Relaxed structures: amorphous In39Ga29Zn19W13 oxide

A learned potential made each cell by melting and quenching, and DFT then relaxed it at 0 K.

A cell of the glass, with its volume free (Ga11In15O61W5Zn7), relaxed in r2SCAN+rVV10:
99
Lattice="10.7488 0 0 0 10.7488 0 0 0 10.7488" pbc="T T T"
Ga 3.593 5.137 0.228
Ga 9.234 7.302 0.259
O 10.35 8.767 0.269
Zn 6.697 6.182 0.359
Ga 9.559 2.624 0.644
O 1.766 5.303 0.756
O 10.148 0.78 0.872
O 2.105 1.888 1.002
In 4.147 1.889 1.073
In 4.506 8.418 1.138
O 6.169 1.536 1.155
In 1.555 9.634 1.168
O 4.927 6.254 1.28
O 8.271 6.296 1.433
O 10.293 4.093 1.515
O 2.498 7.834 1.655
O 3.588 10.242 1.805
O 3.738 3.947 1.955
In 1.583 3.512 2.259
Ga 1.551 6.424 2.29
O 8.685 2.064 2.458
O 6.034 8.754 2.54
Ga 4.973 5.01 2.736
O 8.376 10.121 2.675
O 0.334 9.923 2.837
O 6.587 4.139 2.934
In 9.032 5.057 2.883
W 9.978 0.727 2.964
In 6.614 2 3.117
O 0.549 1.883 3.153
O 10.682 6.781 3.194
O 4.543 1.593 3.301
O 1.959 5.154 3.587
Ga 3.803 10.702 3.602
W 7.154 9.347 3.824
Zn 10.451 8.484 4.066
O 10.089 4.013 4.436
O 7.906 5.874 4.382
O 4.904 5.525 4.545
O 3.569 8.976 4.526
O 6.496 0.134 4.552
O 9.505 0.649 4.705
O 2.388 0.499 4.761
O 8.688 8.727 4.788
Ga 6.674 4.622 4.924
O 7.153 2.781 5.148
O 6.372 8.179 5.118
In 0.461 5.569 5.165
Zn 4.592 7.512 5.302
O 2.256 3.267 5.472
Zn 3.458 4.743 5.584
In 9.331 2.601 5.699
Ga 2.243 9.53 5.689
O 0.494 9.093 5.766
O 2.199 6.211 6.13
In 7.988 7.086 6.058
W 2.44 1.69 6.289
O 4.332 1.699 6.343
In 6.398 1.242 6.538
O 0.592 1.419 6.518
O 9.94 6.591 6.457
O 6.772 5.269 6.719
In 10.012 10.397 6.861
O 8.476 1.099 7.077
O 4.209 7.271 7.212
O 2.733 10.428 7.202
O 9.429 3.727 7.449
O 4.116 4.646 7.503
O 6.767 7.551 7.825
Ga 5.437 6.003 7.942
O 6.09 10.236 7.887
W 2.535 6.413 8.041
O 2.557 2.252 8.133
O 8.863 8.915 8.088
O 6.212 2.657 8.172
Zn 10.289 7.302 8.175
O 1.455 7.798 8.335
In 7.738 4.242 8.434
Zn 9.688 2.146 8.547
Ga 4.313 2.992 8.503
O 1.517 5.048 8.513
In 3.916 10.078 8.827
O 10.54 0.358 8.872
W 7.079 8.984 8.904
O 6.371 5.372 9.441
O 4.526 1.152 9.637
O 3.658 6.427 9.561
O 9.777 6.172 9.66
In 1.556 1.418 9.786
In 6.616 1.467 9.934
O 5.28 8.917 9.941
O 7.863 10.523 9.881
O 0.121 2.916 9.969
O 8.256 2.794 10.061
Zn 0.36 4.833 10.138
O 2.199 10.19 10.068
O 4.148 3.583 10.234
Ga 9.655 10.31 10.289
O 7.544 7.976 10.405

A cell of the glass, with its volume free (Ga11In15O61W5Zn7), relaxed in r2SCAN+rVV10:
99
Lattice="10.8856 0 0 0 10.8856 0 0 0 10.8856" pbc="T T T"
O 7.706 1.052 0.122
O 8.844 7.346 0.1
O 2.819 10.288 0.096
In 4.1 6.159 0.152
Zn 4.175 1.868 0.433
O 5.776 3.082 0.378
Ga 1.332 3.591 0.637
W 7.304 7.86 0.747
Ga 2.081 8.787 0.846
O 2.396 6.978 0.878
Zn 9.74 10.004 1.021
O 10.483 3.048 1.122
Ga 9.274 4.52 1.083
O 0.251 8.603 1.392
O 5.14 9.325 1.455
O 8.018 9.523 1.506
In 6.52 0.127 1.556
O 10.404 5.83 1.633
Ga 6.078 4.075 1.848
O 4.648 5.198 2.014
O 4.632 1.078 2.26
O 1.853 4.25 2.258
O 7.83 4.561 2.267
O 7.156 7.263 2.432
O 2.22 9.338 2.731
Zn 3.965 10.152 2.823
O 10.288 10.5 3.102
W 0.365 8.922 3.33
O 8.694 2.249 3.36
In 0.509 5.372 3.431
O 6.162 3.221 3.534
In 3.453 4.448 3.525
O 9.798 7.903 3.528
O 6.669 0.135 3.664
Ga 5.216 1.659 4.005
O 1.293 7.249 3.958
W 8.061 3.747 4.118
In 8.691 0.354 4.248
O 9.614 4.634 4.269
In 8.027 7.455 4.383
O 3.656 2.641 4.497
O 3.979 6.381 4.597
O 7.083 5.523 4.789
O 4.16 9.796 4.819
O 1.844 4.55 5.006
In 2.805 8.244 5.035
O 0.932 9.572 5.04
O 6.17 7.877 5.192
O 8.067 9.595 5.448
Ga 6.077 9.848 5.434
O 5.584 1.003 5.732
W 5.439 6.102 5.661
O 7.685 3.013 5.756
O 9.827 1.028 5.861
O 5.123 4.386 6.048
O 9.334 6.819 6.022
O 2.023 1.139 6.143
Ga 2.616 2.904 6.089
Ga 0.539 0.136 6.197
Zn 1.93 5.651 6.594
Zn 5.792 2.717 6.799
In 3.928 0.282 6.918
O 2.252 7.445 6.914
O 4.94 6.786 7.23
O 5.564 9.766 7.274
In 8.903 2.286 7.365
O 9.627 4.386 7.39
In 8.912 9.679 7.406
O 3.948 2.323 7.5
O 1.951 4.006 7.54
W 8.987 6.131 7.639
O 0.003 10.107 7.714
O 7.275 5.578 8.028
O 8.079 7.94 8.043
O 2.685 10.1 8.138
O 8.087 0.458 8.231
O 6.855 2.664 8.45
In 6.044 8.075 8.43
Ga 2.569 8.282 8.519
Zn 0.309 3.963 8.623
O 10.511 2.148 8.725
O 10.287 6.587 8.768
Zn 3.26 3.454 8.982
Ga 6.757 1.007 9.387
O 4.455 4.861 9.488
In 1.16 10.689 9.452
O 4.133 8.061 9.571
In 6.523 4.385 9.673
O 1.235 8.425 9.814
O 5.105 0.537 10.049
O 1.019 4.854 10.176
O 6.535 9.052 10.238
O 8.533 4.063 10.359
In 9.496 1.975 10.537
O 2.524 2.506 10.592
Ga 4.591 9.681 10.556
O 10.672 0.273 10.838
In 0.28 6.748 10.777
O 6.24 6.471 10.862

A cell of the glass, with its volume free (Ga11In15O62W5Zn8), relaxed in r2SCAN+rVV10:
101
Lattice="11.0077 0 0 0 11.0077 0 0 0 11.0077" pbc="T T T"
O 8.969 0.486 0.069
O 5.451 6.071 0.08
In 3.631 5.203 0.223
In 2.725 1.43 0.335
O 5.838 0.606 0.393
O 3.902 3.217 0.596
In 10.807 10.547 0.647
In 6.103 7.93 0.671
In 0.4 3.974 0.815
Ga 7.438 0.009 0.985
Ga 0.559 7.02 1.042
O 1.835 5.483 1.088
O 10.193 8.452 1.071
O 6.757 3.886 1.242
O 9.412 3.305 1.264
W 8.246 4.794 1.47
O 7.294 9.27 1.591
O 10.361 5.654 1.785
O 7.751 6.585 1.837
O 4.68 7.708 2.268
O 1.728 7.941 2.312
Zn 9.585 1.813 2.441
O 0.077 0.508 2.531
O 2.813 1.22 2.476
O 8.052 0.609 2.562
In 8.793 8.3 2.699
O 0.601 3.188 2.916
O 8.443 4.594 3.423
O 4.556 5.147 3.474
W 1.713 1.946 3.65
O 10.551 7.451 3.746
W 4.691 6.88 3.823
W 1.32 7.624 4.009
O 6.257 2.359 4.109
In 10.381 5.019 4.07
Ga 7.487 0.934 4.213
Zn 10.645 10.63 4.226
O 9.046 2.128 4.354
O 1.343 5.791 4.438
O 9.062 9.532 4.419
O 6.215 7.303 4.625
O 2.772 3.024 4.656
O 3.229 7.578 4.675
Ga 7.674 3.467 4.751
O 1.162 0.825 4.931
O 1.185 9.223 4.891
In 4.792 3.564 5.061
O 10.953 3.605 5.638
O 6.514 4.647 5.619
O 7.161 10.821 5.603
O 9.365 6.102 5.723
O 3.676 0.418 6.093
O 9.924 0.413 6.128
In 1.746 4.538 6.225
O 3.78 5.083 6.241
In 7.343 6.373 6.28
Ga 9.788 2.305 6.357
Zn 5.591 0.432 6.497
O 7.969 2.648 6.474
W 8.791 9.943 6.466
In 2.052 10.281 6.463
O 7.683 8.39 6.815
O 10.274 8.864 6.835
O 5.251 2.417 6.875
Ga 10.347 7.025 6.969
O 1.047 6.296 7.205
In 3.386 1.763 7.713
Ga 6.755 3.272 7.746
O 5.703 6.726 7.816
O 2.182 3.404 7.918
Ga 4.288 5.435 7.947
O 7.928 4.913 8
O 1.434 0.658 8.052
O 5.504 10.491 8.145
O 8.371 10.651 8.05
O 2.269 9.045 8.166
O 9.91 2.685 8.33
In 6.261 8.685 8.402
O 9.967 6.631 8.76
O 5.386 4.241 8.909
Zn 0.762 2.531 8.951
Ga 9.515 4.615 8.989
Ga 1.059 6.172 9.083
O 3.062 6.021 9.238
Ga 1.231 10.183 9.204
Zn 8.75 1.201 9.289
O 7.209 2.382 9.33
In 6.809 5.807 9.547
O 3.973 1.378 9.657
O 0.254 4.595 9.721
Zn 3.064 8.068 9.695
O 10.515 9.828 9.652
O 7.509 7.858 9.908
Zn 9.486 8.225 9.93
Zn 4.883 10.7 9.957
O 4.771 8.766 10.211
O 1.21 7.527 10.354
O 8.554 5.11 10.62
In 5.651 2.593 10.655
O 0.855 2.168 10.9
O 1.866 10.534 10.948

A cell of the glass, with its volume free (Ga11In15O61W5Zn7), relaxed in r2SCAN+rVV10:
99
Lattice="10.7325 0 0 0 10.7325 0 0 0 10.7325" pbc="T T T"
W 3.574 1.974 0.055
O 1.199 4.634 0.13
In 10.588 8.243 0.184
In 6.286 8.66 0.156
O 4.479 3.459 0.483
O 1.88 1.934 0.588
Ga 7.808 6.086 0.574
O 1.603 9.597 0.596
W 2.253 5.944 0.671
O 6.715 10.45 1.023
Zn 0.688 0.397 1.37
In 10.338 3.642 1.383
O 7.33 2.36 1.548
O 9.639 9.625 1.516
Zn 8.44 0.613 1.596
O 1.26 7.206 1.585
O 4.172 1.052 1.678
O 7.389 7.636 1.682
O 5.923 5.253 1.752
O 8.458 4.941 1.975
O 2.991 5.283 2.129
O 4.514 8.492 2.126
O 10.152 1.68 2.191
Zn 2.515 8.984 2.414
Ga 6.476 3.643 2.583
Ga 8.532 8.717 2.703
In 5.525 10.278 2.695
Zn 5.53 6.87 2.86
O 1.773 0.046 2.969
O 10.622 4.818 3.072
Ga 3.155 1.271 3.213
Zn 0.968 6.461 3.441
O 9.671 7.369 3.398
O 4.972 3.094 3.605
W 8.894 5.674 3.7
O 7.329 9.722 3.692
O 2.128 2.656 3.773
Zn 3.344 4.292 3.842
O 7.312 6.57 4.131
O 1.847 8.152 4.068
In 0.43 1.347 4.178
O 7.595 4.032 4.181
O 4.367 0.272 4.322
O 4.649 5.972 4.464
O 9.9 10.41 4.538
O 1.936 5.378 4.795
O 9.576 5.365 5.33
O 7.243 1.576 5.404
In 5.215 1.979 5.37
In 0.469 9.125 5.447
O 10.161 2.651 5.518
In 3.05 7.016 5.464
Ga 8.371 3.01 5.631
In 6.294 5.323 5.59
In 8.04 10.39 5.56
O 1.748 0.198 5.704
In 0.632 4.307 6
Ga 3.415 10.083 6.245
O 4.168 8.447 6.402
O 9.041 8.575 6.397
O 2.335 3.22 6.614
O 5.145 3.716 6.569
O 1.206 7.658 6.614
O 4.37 0.865 6.947
O 7.727 4.17 6.947
O 6.473 6.918 7.074
O 6.745 9.687 7.069
O 9.043 0.585 7.344
O 3.121 5.973 7.512
In 2.173 1.422 7.597
Ga 3.588 4.096 7.698
W 7.917 7.967 7.691
O 2.402 10.116 7.948
O 0.451 5.036 7.962
Ga 1.357 6.608 8.067
Ga 6.49 3.745 8.247
O 8.878 6.594 8.2
In 5.738 0.15 8.417
In 4.784 7.014 8.353
O 5.04 4.83 8.751
W 9.814 0.386 8.911
O 0.478 1.474 8.861
O 6.624 2.028 8.991
O 3.241 2.716 9.034
O 10.454 9.468 9.131
Zn 9.757 5.07 9.266
O 4.818 8.848 9.317
O 7.797 8.901 9.254
In 2.812 9.337 9.734
O 1.597 7.337 9.752
O 4.19 0.47 9.913
O 7.125 4.375 10.098
O 6.356 6.718 10.158
O 8.754 0.887 10.285
O 9.496 3.418 10.262
Ga 7.772 2.647 10.476
O 3.794 6.247 10.46
Ga 5.362 5.075 10.665
O 9.536 6.469 10.725

A cell of the glass, with its volume free (Ga11In15O61W5Zn7), relaxed in r2SCAN+rVV10:
99
Lattice="10.8133 0 0 0 10.8133 0 0 0 10.8133" pbc="T T T"
In 1.321 8.22 0.518
O 4.953 0.639 0.559
O 2.819 4.45 0.725
In 0.774 4.872 0.743
O 6.17 8.353 0.792
Zn 4.815 7.073 1.211
O 10.265 0.39 1.351
Ga 8.63 5.232 1.385
O 7.726 1.652 1.549
O 4.634 3.017 1.493
O 9.906 3.95 1.458
O 0.207 6.766 1.479
O 3.157 7.991 1.565
O 8.756 8.584 1.808
O 2.239 0.667 1.859
Ga 6.531 2.995 1.967
In 8.217 10.526 2.115
O 7.141 4.689 2.434
O 0.774 9.187 2.434
W 3.288 4.249 2.55
In 4.375 0.959 2.551
O 4.435 5.612 2.597
W 0.647 0.544 2.657
Ga 10.105 7.811 2.725
O 1.58 4.7 2.929
O 9.179 6.019 3.071
O 0.449 2.199 3.286
O 6.331 10.167 3.31
Zn 10.316 3.873 3.491
In 2.58 8.527 3.458
O 6.094 2.153 3.632
O 3.411 2.628 3.584
O 6.863 7.273 3.79
O 9.17 0.401 3.861
O 3.774 10.251 3.886
W 7.534 5.722 4.138
Zn 7.91 1.826 4.478
O 10.024 8.249 4.532
O 1.023 10.7 4.512
O 8.639 3.688 4.61
Zn 4.991 3.23 4.847
O 3.452 4.721 4.92
W 5.775 9.489 4.904
O 6.119 4.942 5.017
O 4.698 8.016 5.032
O 2.078 7.398 5.079
In 9.969 10.144 5.401
In 2.834 0.502 5.481
O 0.301 4.68 5.452
In 0.122 6.751 5.562
O 8.571 6.163 5.651
Ga 1.987 4.029 5.855
O 7.243 9.102 5.894
In 4.55 6.115 6.037
O 5.102 10.74 5.974
O 7.737 1.164 6.312
O 2.424 2.282 6.384
In 9.214 4.182 6.612
O 5.104 2.728 6.69
Zn 2.401 8.219 6.873
O 2.461 10.097 7.06
O 10.516 2.672 7.314
Ga 6.718 2.243 7.387
Zn 7.965 6.948 7.386
O 0.558 7.686 7.374
O 9.666 10.132 7.402
O 2.635 4.54 7.555
O 6.136 6.243 7.616
O 3.739 7.142 7.746
In 7.607 10.293 7.725
Ga 3.638 2.928 7.794
O 7.609 3.757 7.898
O 9.456 5.777 8.05
O 7.299 8.354 8.632
Zn 0.205 9.521 8.613
Ga 5.355 7.683 8.702
O 6.657 1.04 8.823
Ga 10.735 6.769 8.861
O 0.939 0.657 9.028
W 10.807 2.157 8.999
In 3.101 10.538 8.98
O 3.587 1.68 9.201
O 4.605 3.934 9.219
O 4.896 9.447 9.19
In 3.21 5.566 9.316
In 6.573 4.89 9.373
O 1.864 9.067 9.601
O 9.237 1.871 9.748
O 0.835 3.437 9.875
O 1.336 6.205 9.93
O 10.105 8.2 9.889
O 4.988 6.431 10.112
Ga 7.595 1.469 10.474
Ga 4.728 2.466 10.484
O 6.595 3.114 10.677
O 7.968 5.962 10.666
In 8.139 8.124 10.68
O 7.617 10.368 10.734
Ga 5.762 9.915 10.773

A cell of the glass, with its volume free (Ga11In15O62W5Zn8), relaxed in r2SCAN+rVV10:
101
Lattice="10.9086 0 0 0 10.9086 0 0 0 10.9086" pbc="T T T"
O 3.794 3.396 0.223
W 7.972 4.787 0.209
O 7.661 10.354 0.363
Ga 7.786 8.417 0.643
O 0.638 0.041 0.693
Ga 6.028 0.299 0.802
Zn 2.787 1.713 0.755
In 10.381 1.791 0.94
In 4.579 8.398 0.916
In 0.935 4.553 1.146
O 9.157 3.709 1.198
O 7.899 6.286 1.231
O 9.494 8.247 1.224
O 5.237 6.522 1.313
O 4.402 10.431 1.339
O 6.608 3.805 1.378
Zn 0.192 9.269 1.397
In 4.502 4.672 1.64
O 6.59 8.659 2.023
O 8.862 1.198 2.188
O 2.567 5.137 2.3
O 6.3 1.294 2.404
Ga 7.735 2.662 2.401
O 0.405 2.949 2.507
O 3.095 8.29 2.498
O 10.806 5.728 2.582
O 3.101 1.49 2.7
Ga 9.722 7.256 2.746
Zn 7.786 10.552 2.761
In 2.929 10.262 2.927
In 6.451 6.68 3.016
In 1.903 6.799 3.347
O 0.379 8.248 3.3
O 9.242 9.57 3.541
O 5.257 4.911 3.577
Zn 1.557 2.006 3.775
O 1.06 10.845 3.788
In 4.9 1.564 3.925
In 10.256 4.112 3.942
O 8.365 6.763 3.931
O 8.305 3.426 4.029
O 6.699 10.217 4.401
O 5.713 7.735 4.721
W 10.569 9.907 4.702
O 4.098 10.547 4.782
Ga 3.997 4.7 4.896
O 3.744 2.875 5.184
O 0.686 2.974 5.155
O 2.536 5.887 5.153
O 9.974 0.409 5.515
O 6.26 1.736 5.469
O 10.365 5.619 5.459
W 5.599 9.337 5.461
Zn 7.96 2.57 5.704
Ga 8.954 6.824 5.697
O 1.099 9.226 5.918
O 9.705 8.521 5.968
O 4.946 5.354 6.336
O 3.963 8.592 6.407
In 1.051 5.493 6.736
In 2.705 10.263 6.745
Ga 0.46 2.276 6.821
In 4.96 2.336 6.937
Ga 4.052 6.847 7.007
O 6.561 9.246 7
O 9.513 2.574 7.093
O 8.049 6.362 7.212
O 4.377 0.377 7.519
O 1.319 0.803 7.466
Ga 0.063 8.741 7.453
O 7.131 3.214 7.564
O 1.202 3.715 7.771
In 6.413 5.184 7.851
O 2.545 6.368 7.93
O 0.068 7.001 8.178
O 7.678 0.58 8.346
O 5.359 6.927 8.339
O 4.392 3.525 8.483
O 1.829 9.025 8.518
W 8.487 2.117 8.632
Ga 6.219 8.461 8.671
O 10.196 9.799 8.746
Zn 9.126 6.841 8.792
Ga 4.42 0.152 9.361
In 2.483 3.689 9.389
In 0.903 0.053 9.462
Zn 8.542 10.159 9.543
O 9.98 1.533 9.578
W 1.83 7.305 9.599
O 7.822 8.15 9.637
O 5.239 9.461 9.849
O 9.207 5.268 9.9
O 2.806 0.755 9.967
O 6.477 4.972 9.983
O 7.801 2.873 10.107
Zn 5.516 3.179 10.135
O 5.591 1.276 10.235
O 1.537 5.514 10.202
O 3.43 7.532 10.263
O 1.177 2.814 10.88
O 0.878 8.048 10.887
